Relaxed structures from a DFT study of these cases:
- a regular Si-Si bond with added Cl near the interface of SiO2 on Si(001) (model 2)
- a regular Si-Si bond near the interface of SiO2 on Si(001) (model 2)

They can include metastable forms and reference structures, such as a clean host or a free molecule. Learned potentials proposed many of the starting structures, and made any amorphous part.

A periodic cell (ClH6O84Si167, charge -1), relaxed in HSE06:
258
Lattice="12.1738 0 0 0 12.1738 0 0.0833 -0.0539 29.9199" pbc="T T T"
H 12.101 8.186 0.078
Si 9.046 6.973 0.216
Si 7.02 10.765 0.558
Si 4.088 5.257 0.668
O 7.827 7.934 0.699
Si 0.912 0.413 0.841
O 8.612 5.58 0.913
H 3.512 1.247 1.139
Si 10.031 3.018 1.108
O 3.858 6.806 1.073
Si 11.139 7.767 1.11
Si 4.9 1.775 1.226
Si 12.165 4.107 1.243
O 2.027 11.438 1.165
Si 10.894 11.647 1.293
O 2.964 9.11 1.897
Si 7.295 8.86 1.961
Si 6.131 0.07 2.225
Si 8.716 4.614 2.234
Si 1.108 2.347 2.307
Si 4.72 3.772 2.373
Si 3.521 7.662 2.421
Si 9.898 1.161 2.497
Si 12.027 6.082 2.48
Si 10.973 9.66 2.491
Si 2.496 10.573 2.47
Si 6.718 4.295 3.535
Si 5.564 8.022 3.516
Si 7.906 0.679 3.648
Si 9.006 9.208 3.637
Si 4.335 11.512 3.62
Si 2.937 3.02 3.679
Si 1.773 6.692 3.709
Si 10.245 5.48 3.83
Si 0.616 10.238 3.841
Si 11.623 1.83 3.883
Si 6.105 6.144 4.899
Si 3.655 1.181 4.974
Si 7.285 2.501 4.992
Si 2.366 4.852 5.049
Si 4.914 9.732 5.021
Si 8.466 11.015 5.028
Si 9.61 7.369 5.054
Si 0.023 12.125 5.134
Si 10.945 3.676 5.162
Si 1.197 8.444 5.173
Si 5.461 1.85 6.347
Si 4.263 5.496 6.305
Si 1.871 0.586 6.415
Si 9.084 3.057 6.428
Si 7.827 6.723 6.409
Si 11.474 7.908 6.435
Si 3.075 9.115 6.401
Si 6.676 10.378 6.407
Si 10.31 11.563 6.408
Si 0.592 4.293 6.485
Si 6.065 0.031 7.732
Si 4.852 3.677 7.713
Si 3.645 7.291 7.734
Si 9.711 1.218 7.763
Si 1.226 2.42 7.766
Si 8.47 4.894 7.767
Si 12.114 6.111 7.816
Si 7.247 8.55 7.768
Si 10.911 9.751 7.778
Si 2.456 10.943 7.768
Si 7.888 0.604 9.1
Si 11.561 1.803 9.113
Si 3.039 3.059 9.114
Si 6.653 4.272 9.123
Si 10.29 5.484 9.15
Si 1.804 6.74 9.116
Si 5.421 7.941 9.117
Si 9.079 9.145 9.116
Si 0.596 10.358 9.106
Si 4.26 11.598 9.115
Si 2.412 4.9 10.449
Si 12.173 -0.016 10.501
Si 3.634 1.224 10.492
Si 7.248 2.404 10.453
Si 10.923 3.624 10.456
Si 6.043 6.127 10.459
Si 9.694 7.344 10.476
Si 1.197 8.564 10.498
Si 4.833 9.779 10.477
Si 8.502 10.973 10.479
Si 9.088 2.964 11.778
Si 0.579 4.282 11.783
Si 4.229 5.513 11.822
Si 7.856 6.768 11.808
Si 11.513 7.968 11.836
Si 6.662 10.399 11.814
Si 1.826 0.588 11.878
Si 5.444 1.824 11.867
Si 3.012 9.216 11.861
Si 10.346 11.524 11.856
Si 8.426 4.839 12.995
Si 1.224 2.473 13.133
Si 12.089 6.106 13.114
Si 3.639 7.369 13.145
Si 6.001 -0.024 13.241
Si 9.71 1.158 13.191
Si 4.847 3.686 13.185
Si 7.312 8.634 13.185
Si 10.958 9.745 13.313
Si 2.396 10.963 13.354
Si 10.183 5.432 14.342
Si 11.577 1.856 14.45
Si 1.747 6.793 14.398
Si 7.861 0.522 14.546
Si 3.022 3.092 14.529
Si 6.718 4.288 14.483
Si 5.487 8.002 14.484
Si 9.098 9.181 14.668
Si 4.239 11.544 14.738
Si 0.572 10.341 14.783
Si 10.94 3.706 15.719
Si 2.45 5.039 15.721
Si 7.409 2.446 15.779
Si 6.331 6.23 15.76
Si 9.374 7.106 15.771
Si 12.147 0.171 15.976
Si 3.648 1.325 15.971
Si 1.091 8.348 16.063
Si 4.797 9.602 16.093
Si 8.46 10.999 16.118
O 7.849 6.675 16.37
Si 0.426 4.876 16.95
Si 4.212 6.098 16.962
Si 11.453 7.004 17.044
Si 5.593 2.05 17.149
Si 9.358 2.608 17.11
Si 10.097 0.275 17.181
Si 3.18 8.246 17.335
Si 1.801 0.83 17.361
Si 6.678 10.043 17.505
O 5.471 3.475 17.922
O 0.424 3.686 18.099
H 2.198 11.786 18.111
O 6.018 0.967 18.28
O 9.077 3.293 18.599
Si 4.316 4.438 18.553
O 11.065 7.345 18.601
Si 1.589 2.771 18.733
O 3.062 3.426 18.726
O 10.646 9.929 18.726
Cl 1.672 6.156 18.775
O 3.156 8.701 18.926
Si 5.983 11.704 19
Si 10.677 11.479 19.216
Si 7.189 8.515 19.345
O 6.349 7.104 19.429
Si 10.37 8.508 19.447
O 8.782 8.237 19.542
O 4.501 11.511 19.635
O 12.154 11.845 19.814
O 4.859 4.945 19.995
Si 9.135 3.089 20.2
O 7.022 11.728 20.242
O 1.155 2.651 20.286
Si 3.061 8.364 20.516
H 6.735 9.261 20.54
O 9.644 11.648 20.46
O 8.331 1.765 20.621
O 10.679 2.886 20.619
Si 5.452 6.333 20.561
O 2.339 0.014 20.95
O 11.097 8.599 20.881
Si 8.293 0.198 20.979
O 8.448 4.315 21.023
O 4.2 7.286 20.972
Si 3.702 11.308 21.016
O 1.581 8.018 21.075
Si 0.747 12.085 21.228
Si 12.105 2.661 21.325
O 3.415 9.752 21.267
Si 0.109 7.884 21.713
O 6.431 5.883 21.79
O 11.846 6.329 21.786
O 0.074 1.183 21.984
Si 7.427 4.68 22.238
O 0.575 10.839 22.214
O 4.621 11.782 22.256
H 8.175 -0.002 22.424
O 0.08 3.781 22.461
O 6.612 3.338 22.677
Si 12.029 5.281 22.982
O 12.223 8.568 23.204
Si 12.183 10.15 23.538
O 8.243 5.138 23.572
Si 4.625 0.034 23.796
O 4.969 1.602 23.84
O 1.162 5.776 23.771
O 10.692 10.723 23.811
O 10.793 5.372 24.008
Si 6.155 2.656 24.071
O 3.163 11.925 24.438
Si 9.434 4.806 24.622
O 5.716 11.426 24.677
O 7.386 1.881 24.797
O 9.615 3.201 24.808
O 0.96 10.501 24.819
O 8.201 10.648 24.831
O 5.524 6.407 24.937
O 5.574 3.806 25.028
O 6.295 8.905 24.984
Si 9.727 11.098 25.047
O 3.225 5.127 25.074
O 9.685 0.541 25.24
Si 1.653 5.391 25.238
Si 6.719 10.405 25.393
Si 8.866 1.927 25.457
Si 4.755 5.094 25.496
Si 2.352 10.996 25.471
O 0.904 4.011 25.676
Si 5.995 7.617 25.89
O 3.246 9.741 25.943
O 9.178 5.51 26.063
O 1.324 6.628 26.233
O 10.309 10.187 26.249
H 3.064 1.553 26.584
O 2.82 2.478 26.552
O 7.322 7.243 26.728
Si 1.282 2.904 26.796
O 2.102 11.868 26.822
O 0.336 1.562 26.89
O 4.81 7.933 26.943
O 8.745 2.196 27.044
O 6.65 10.544 27.023
O 4.803 5.171 27.105
Si 8.267 6.06 27.282
Si 3.693 9.014 27.326
O 11.995 8.475 27.505
Si 1.083 7.425 27.618
Si 11.114 9.847 27.591
Si 0.844 0.232 27.695
O 7.344 4.84 27.817
O 12.034 11.151 27.873
O 2.395 8.312 27.983
O 5.548 2.92 28.088
O 1.103 3.68 28.185
Si 5.804 4.508 28.163
O 5.446 0.295 28.287
O 4.393 10.061 28.355
Si 5.806 10.878 28.391
O 9.345 0.144 28.511
O 9.135 6.658 28.52
Si 8.874 1.692 28.556
O 0.891 6.272 28.752
O 10.001 9.777 28.786
Si 5.865 1.669 29.05
O 1.247 0.722 29.182
O 7.462 1.695 29.332
Si 1.283 4.784 29.324
O 9.838 2.656 29.42
O 5.464 5.126 29.61
Si 9.396 11.09 29.605
O 2.847 4.739 29.782

A periodic cell (ClH6O84Si167, net moment 1 μB), relaxed in HSE06:
258
Lattice="12.1738 0 0 0 12.1738 0 0.0833 -0.0539 29.9199" pbc="T T T"
H 12.092 8.157 0.059
Si 9.048 6.949 0.237
Si 7.029 10.746 0.546
Si 4.104 5.256 0.673
O 7.831 7.925 0.696
Si 0.943 0.4 0.804
O 8.597 5.57 0.947
H 3.537 1.232 1.142
Si 10.052 3.007 1.097
O 3.882 6.803 1.079
Si 11.145 7.752 1.11
Si 4.924 1.76 1.228
Si 0.007 4.104 1.233
O 2.051 11.428 1.161
Si 10.916 11.638 1.259
O 2.985 9.104 1.9
Si 7.307 8.851 1.96
Si 6.155 0.054 2.219
Si 8.733 4.588 2.248
Si 1.131 2.337 2.282
Si 4.743 3.762 2.368
Si 3.541 7.657 2.426
Si 9.925 1.146 2.48
Si 12.044 6.071 2.479
Si 10.992 9.658 2.474
Si 2.515 10.567 2.467
Si 6.736 4.278 3.542
Si 5.584 8.014 3.52
Si 7.933 0.667 3.638
Si 9.029 9.2 3.627
Si 4.357 11.503 3.617
Si 2.954 3.01 3.666
Si 1.791 6.683 3.707
Si 10.266 5.463 3.832
Si 0.633 10.228 3.832
Si 11.65 1.817 3.865
Si 6.128 6.135 4.898
Si 3.676 1.174 4.966
Si 7.307 2.483 4.991
Si 2.39 4.841 5.042
Si 9.632 7.36 5.046
Si 4.935 9.726 5.022
Si 8.489 11.005 5.021
Si 0.044 12.116 5.124
Si 10.972 3.658 5.154
Si 1.215 8.435 5.167
Si 5.482 1.839 6.343
Si 4.287 5.487 6.299
Si 1.891 0.577 6.406
Si 9.111 3.043 6.421
Si 7.851 6.715 6.405
Si 11.494 7.898 6.429
Si 3.094 9.105 6.395
Si 6.7 10.372 6.405
Si 10.331 11.555 6.399
Si 0.615 4.281 6.478
Si 6.089 0.024 7.733
Si 4.882 3.67 7.707
Si 3.666 7.281 7.729
Si 9.735 1.207 7.759
Si 1.249 2.411 7.759
Si 8.5 4.883 7.758
Si 12.136 6.099 7.809
Si 7.271 8.543 7.764
Si 10.931 9.742 7.77
Si 2.476 10.934 7.758
Si 7.914 0.598 9.102
Si 11.584 1.797 9.107
Si 3.064 3.056 9.101
Si 6.688 4.258 9.115
Si 10.315 5.476 9.147
Si 1.824 6.729 9.11
Si 5.445 7.932 9.111
Si 9.102 9.138 9.113
Si 0.614 10.353 9.094
Si 4.281 11.585 9.106
Si 2.431 4.887 10.444
Si 6.077 6.114 10.445
Si 3.665 1.222 10.471
Si 7.289 2.4 10.461
Si 10.942 3.615 10.454
Si 9.716 7.336 10.474
Si 1.213 8.558 10.482
Si 4.858 9.77 10.472
Si 8.528 10.966 10.479
Si 12.195 12.153 10.492
Si 9.122 2.97 11.805
Si 0.591 4.275 11.784
Si 4.264 5.489 11.797
Si 7.877 6.759 11.808
Si 11.534 7.974 11.83
Si 3.026 9.208 11.841
Si 6.688 10.383 11.812
Si 1.859 0.594 11.851
Si 5.477 1.8 11.851
Si 10.372 11.522 11.853
Si 8.443 4.847 13.025
Si 1.236 2.46 13.127
Si 12.08 6.104 13.104
Si 3.667 7.349 13.102
Si 9.745 1.149 13.206
Si 4.874 3.655 13.16
Si 7.334 8.623 13.19
Si 6.049 12.138 13.239
Si 10.972 9.741 13.316
Si 2.44 10.982 13.316
Si 1.777 6.762 14.339
Si 10.174 5.537 14.376
Si 11.616 1.833 14.483
Si 3.054 3.039 14.504
Si 6.715 4.26 14.485
Si 5.49 7.974 14.463
Si 7.901 0.519 14.563
Si 9.126 9.167 14.681
Si 0.615 10.402 14.729
Si 4.286 11.513 14.721
Si 10.814 3.707 15.649
Si 2.522 5.014 15.667
Si 6.252 6.187 15.744
Si 7.424 2.439 15.798
Si 9.252 7.106 15.855
Si 1.293 8.428 15.911
Si 3.684 1.277 15.958
Si 12.193 0.169 16.068
Si 4.908 9.593 16.091
Si 8.514 11.002 16.133
O 7.719 6.654 16.417
Si 0.527 4.431 16.742
Si 11.335 7.76 16.711
Si 4.193 6.05 16.985
Si 5.606 1.998 17.145
Si 9.353 2.619 17.158
Si 10.12 0.271 17.272
Si 3.284 8.258 17.262
Si 1.942 0.645 17.427
Si 6.776 10.007 17.52
O 0.635 3.243 17.821
O 5.44 3.401 17.956
O 11.13 8.762 17.978
H 2.358 11.53 18.033
Cl 12.123 6.026 18.122
O 5.998 0.889 18.255
O 9.154 3.426 18.595
Si 4.355 4.399 18.614
Si 1.722 2.562 18.81
O 3.031 3.505 18.887
O 3.047 8.505 18.876
Si 6.048 11.651 19.022
O 8.921 7.863 19.212
Si 7.358 8.386 19.245
Si 10.272 8.745 19.344
O 6.369 7.089 19.409
Si 10.468 11.727 19.492
O 9.808 10.254 19.558
O 4.567 11.399 19.648
O 12.065 11.778 19.849
O 4.932 4.939 20.023
Si 9.069 3.24 20.205
O 7.114 11.787 20.239
O 1.025 2.696 20.253
O 7.989 2.08 20.502
Si 3.049 8.287 20.482
O 11.237 8.339 20.545
H 7.186 9.163 20.495
Si 5.505 6.344 20.576
O 9.689 0.232 20.737
O 10.568 2.878 20.707
O 2.33 -0.003 20.851
Si 8.135 0.567 21.041
O 4.242 7.29 20.951
O 1.614 7.742 20.98
Si 3.677 11.255 20.984
O 8.493 4.5 21.056
O 3.278 9.713 21.188
Si 0.748 12.048 21.212
Si 12.024 2.626 21.354
Si 0.117 7.728 21.587
O 11.816 6.194 21.748
O 6.443 5.952 21.841
O 0.091 1.147 21.971
O 0.632 10.794 22.184
O 4.577 11.696 22.239
Si 7.456 4.762 22.293
H 7.882 0.445 22.478
O 12.22 3.704 22.519
O 6.662 3.398 22.706
Si 12.02 5.218 23.007
O 12.17 8.507 23.017
Si 12.206 10.065 23.474
O 8.259 5.207 23.631
O 5.019 1.56 23.738
O 1.167 5.743 23.745
Si 4.623 -0.001 23.775
O 10.728 10.664 23.769
Si 6.167 2.639 24.054
O 10.812 5.371 24.05
O 3.159 11.892 24.408
O 5.73 11.39 24.635
O 9.613 3.183 24.743
Si 9.45 4.796 24.653
O 1.018 10.337 24.738
O 7.388 1.87 24.804
O 8.227 10.637 24.779
O 5.601 6.369 24.93
O 5.525 3.751 25.023
O 3.254 5.183 25.023
O 6.351 8.876 24.971
Si 9.757 11.074 25
O 9.71 0.523 25.168
Si 1.677 5.383 25.217
Si 8.891 1.905 25.419
Si 6.75 10.389 25.361
Si 2.375 10.915 25.425
Si 4.774 5.09 25.47
O 0.996 3.969 25.657
Si 6.052 7.592 25.883
O 3.325 9.684 25.867
O 9.217 5.441 26.118
O 1.307 6.615 26.204
O 10.336 10.181 26.213
O 2.895 2.387 26.623
O 7.371 7.209 26.728
O 0.432 1.55 26.846
Si 1.375 2.891 26.811
O 2.059 11.696 26.796
O 4.862 7.898 26.929
O 8.82 2.187 27.005
O 6.686 10.545 26.989
O 4.777 5.144 27.084
H 3.624 2.655 27.188
Si 8.278 6.009 27.305
Si 3.737 8.99 27.277
O 12.025 8.5 27.497
Si 1.099 7.43 27.59
Si 11.122 9.864 27.576
Si 0.887 0.204 27.66
O 7.32 4.79 27.794
O 2.431 8.298 27.925
O 11.981 11.202 27.883
O 5.416 2.912 28.089
O 1.145 3.68 28.184
Si 5.777 4.498 28.154
O 5.491 0.285 28.276
O 4.425 10.048 28.303
Si 5.836 10.864 28.359
O 9.287 0.143 28.515
Si 8.884 1.709 28.53
O 9.134 6.598 28.549
O 0.917 6.28 28.731
O 9.988 9.774 28.753
Si 5.859 1.666 29.041
O 1.306 0.693 29.149
O 7.453 1.815 29.261
Si 1.299 4.796 29.318
O 9.864 2.644 29.409
O 5.469 5.13 29.597
Si 9.394 11.08 29.59
O 2.863 4.743 29.784

A periodic cell (H6O84Si167), relaxed in r2SCAN:
257
Lattice="12.1738 0 0 0 12.1738 0 0.0833 -0.0539 29.9199" pbc="T T T"
H 12.143 8.183 0.056
Si 9.08 6.96 0.196
Si 7.032 10.752 0.538
Si 4.115 5.246 0.661
O 7.859 7.929 0.672
Si 0.931 0.403 0.827
O 8.631 5.57 0.897
H 3.526 1.234 1.113
Si 10.061 3.003 1.082
O 3.882 6.8 1.05
Si 11.177 7.755 1.085
O 2.048 11.419 1.138
Si 4.911 1.764 1.21
Si 0.026 4.086 1.205
Si 10.911 11.635 1.268
Si 7.32 8.845 1.94
O 2.99 9.097 1.879
Si 6.145 0.057 2.208
Si 8.739 4.595 2.213
Si 1.134 2.332 2.298
Si 4.737 3.758 2.367
Si 12.062 6.06 2.45
Si 3.548 7.647 2.406
Si 2.517 10.561 2.45
Si 9.919 1.149 2.478
Si 11 9.647 2.468
Si 6.742 4.276 3.522
Si 5.591 8.001 3.505
Si 7.928 0.662 3.632
Si 9.035 9.187 3.62
Si 4.355 11.495 3.612
Si 2.96 3.003 3.678
Si 1.801 6.671 3.694
Si 10.277 5.458 3.808
Si 0.642 10.22 3.826
Si 11.646 1.811 3.872
Si 6.132 6.125 4.891
Si 3.679 1.162 4.973
Si 7.311 2.481 4.983
Si 2.394 4.837 5.047
Si 9.642 7.346 5.039
Si 4.941 9.713 5.014
Si 8.494 10.994 5.014
Si 0.051 12.105 5.126
Si 10.972 3.656 5.152
Si 1.227 8.424 5.162
Si 5.49 1.83 6.345
Si 4.294 5.478 6.304
Si 1.897 0.562 6.416
Si 9.113 3.034 6.422
Si 7.859 6.7 6.4
Si 11.504 7.884 6.427
Si 3.106 9.091 6.4
Si 6.707 10.358 6.402
Si 10.338 11.539 6.4
Si 0.618 4.27 6.481
Si 6.099 0.012 7.735
Si 4.884 3.658 7.714
Si 3.683 7.269 7.743
Si 9.741 1.193 7.758
Si 1.252 2.398 7.768
Si 8.501 4.871 7.763
Si 12.144 6.087 7.815
Si 7.282 8.528 7.764
Si 10.94 9.725 7.777
Si 2.485 10.917 7.771
Si 7.924 0.583 9.109
Si 11.586 1.777 9.116
Si 3.069 3.036 9.113
Si 6.689 4.247 9.124
Si 1.835 6.712 9.119
Si 5.468 7.915 9.13
Si 9.111 9.117 9.122
Si 0.623 10.33 9.111
Si 4.295 11.57 9.118
Si 10.32 5.459 9.152
Si 3.67 1.201 10.49
Si 7.291 2.388 10.465
Si 10.946 3.597 10.463
Si 2.444 4.872 10.456
Si 6.101 6.097 10.476
Si 9.728 7.314 10.489
Si 1.227 8.533 10.504
Si 4.874 9.755 10.489
Si 8.529 10.943 10.488
Si 12.197 12.131 10.508
Si 9.12 2.958 11.814
Si 0.603 4.247 11.788
Si 4.275 5.481 11.816
Si 6.7 10.365 11.842
Si 1.861 0.563 11.873
Si 5.487 1.789 11.866
Si 7.913 6.728 11.851
Si 11.547 7.936 11.852
Si 3.046 9.184 11.864
Si 10.365 11.5 11.869
Si 1.251 2.438 13.138
Si 8.503 4.823 13.093
Si 12.125 6.068 13.129
Si 3.689 7.334 13.141
Si 9.713 1.132 13.21
Si 4.905 3.655 13.174
Si 7.354 8.597 13.221
Si 10.981 9.718 13.322
Si 2.432 10.941 13.349
Si 6.037 12.124 13.263
Si 11.6 1.791 14.449
Si 1.802 6.736 14.379
Si 3.084 3.034 14.498
Si 6.742 4.264 14.527
Si 10.274 5.426 14.465
Si 5.519 7.956 14.511
Si 7.873 0.514 14.599
Si 9.139 9.161 14.707
Si 4.27 11.497 14.749
Si 0.6 10.342 14.766
Si 2.545 4.978 15.688
Si 10.972 3.597 15.774
Si 6.353 6.198 15.816
Si 7.402 2.442 15.852
Si 9.404 7.108 15.875
Si 12.15 0.14 16.017
Si 3.669 1.279 15.96
Si 1.157 8.344 15.976
Si 4.861 9.565 16.117
Si 8.491 10.981 16.16
O 7.869 6.648 16.437
Si 0.614 4.476 16.945
Si 4.223 6.026 17.031
Si 11.488 7.28 17.138
Si 5.568 1.983 17.197
Si 9.354 2.602 17.186
Si 10.104 0.274 17.253
Si 1.798 0.9 17.341
Si 3.211 8.218 17.291
Si 6.751 9.949 17.546
O 12.128 5.844 17.601
O 5.313 3.324 18.085
O 6.035 0.842 18.248
H 2.164 11.941 18.229
Si 1.457 2.987 18.503
O 11.336 8.066 18.546
O 9.14 3.376 18.644
Si 4.263 4.393 18.7
O 3 8.526 18.897
O 2.885 3.595 19.036
Si 6.025 11.602 19.017
O 9.905 10.159 19.173
O 8.834 7.844 19.442
Si 7.278 8.383 19.356
Si 10.489 11.652 19.409
O 6.255 7.11 19.495
Si 10.243 8.641 19.563
O 4.53 11.377 19.615
O 0.462 2.907 19.781
O 12.059 11.67 19.87
O 4.867 4.928 20.101
Si 8.902 3.21 20.243
O 7.063 11.693 20.265
O 7.892 1.978 20.494
Si 2.942 8.331 20.506
H 7.046 9.198 20.571
O 9.646 0.065 20.667
Si 5.377 6.357 20.654
O 2.327 0.03 20.803
Si 8.116 0.47 21.029
O 10.309 2.886 20.968
O 8.242 4.503 20.97
O 4.072 7.265 20.997
O 1.443 7.919 20.954
O 10.974 8.674 20.996
Si 3.656 11.276 20.967
Si 11.894 2.745 21.198
O 3.25 9.74 21.217
Si 0.752 12.099 21.183
Si 12.199 7.913 21.735
O 0.163 1.305 21.78
O 11.717 6.375 21.802
O 6.31 5.996 21.937
O 4.558 11.731 22.221
O 0.144 3.852 22.279
Si 7.339 4.786 22.302
O 0.661 10.974 22.314
H 7.927 0.358 22.477
O 6.585 3.409 22.735
Si 12.018 5.283 22.94
O 0.121 8.627 23.198
O 8.245 5.213 23.582
Si 12.217 10.205 23.575
O 1.159 5.789 23.711
Si 4.601 0.015 23.762
O 4.957 1.583 23.759
O 10.704 10.742 23.796
O 10.816 5.284 24.002
Si 6.116 2.645 24.088
O 3.145 11.923 24.425
Si 9.427 4.79 24.615
O 5.707 11.405 24.623
O 7.332 1.843 24.812
O 9.547 3.177 24.757
O 8.196 10.629 24.776
O 6.289 8.882 24.947
O 0.951 10.51 24.893
O 3.22 5.169 25.045
O 5.567 6.355 24.956
Si 9.715 11.089 25.031
O 5.511 3.75 25.081
O 9.658 0.531 25.236
Si 1.642 5.406 25.191
Si 6.713 10.387 25.349
Si 8.824 1.909 25.448
Si 4.735 5.08 25.519
Si 2.374 10.999 25.498
O 0.905 4.011 25.617
Si 6.02 7.6 25.878
O 3.285 9.736 25.922
O 9.212 5.489 26.062
O 1.295 6.641 26.183
O 10.295 10.171 26.229
O 2.847 2.494 26.395
H 3.187 1.636 26.66
Si 1.315 2.899 26.727
O 7.365 7.259 26.707
O 0.373 1.554 26.846
O 4.834 7.914 26.933
O 2.153 11.855 26.862
O 8.733 2.207 27.032
O 6.653 10.536 26.98
O 4.759 5.162 27.131
Si 8.285 6.054 27.265
Si 3.714 8.999 27.31
O 12 8.472 27.487
Si 1.087 7.419 27.588
Si 11.12 9.845 27.568
Si 0.862 0.232 27.681
O 7.336 4.841 27.774
O 12.035 11.159 27.84
O 2.407 8.299 27.952
O 5.552 2.908 28.068
O 1.178 3.662 28.131
Si 5.804 4.501 28.154
O 5.474 0.29 28.261
O 4.406 10.051 28.342
Si 5.823 10.867 28.363
O 9.344 0.132 28.478
Si 8.885 1.687 28.539
O 9.164 6.637 28.503
O 0.912 6.25 28.712
O 10.009 9.766 28.768
Si 5.884 1.663 29.039
O 1.25 0.736 29.171
O 7.481 1.706 29.334
Si 1.321 4.763 29.282
O 9.872 2.641 29.391
O 5.505 5.109 29.616
Si 9.405 11.083 29.583
O 2.883 4.726 29.757
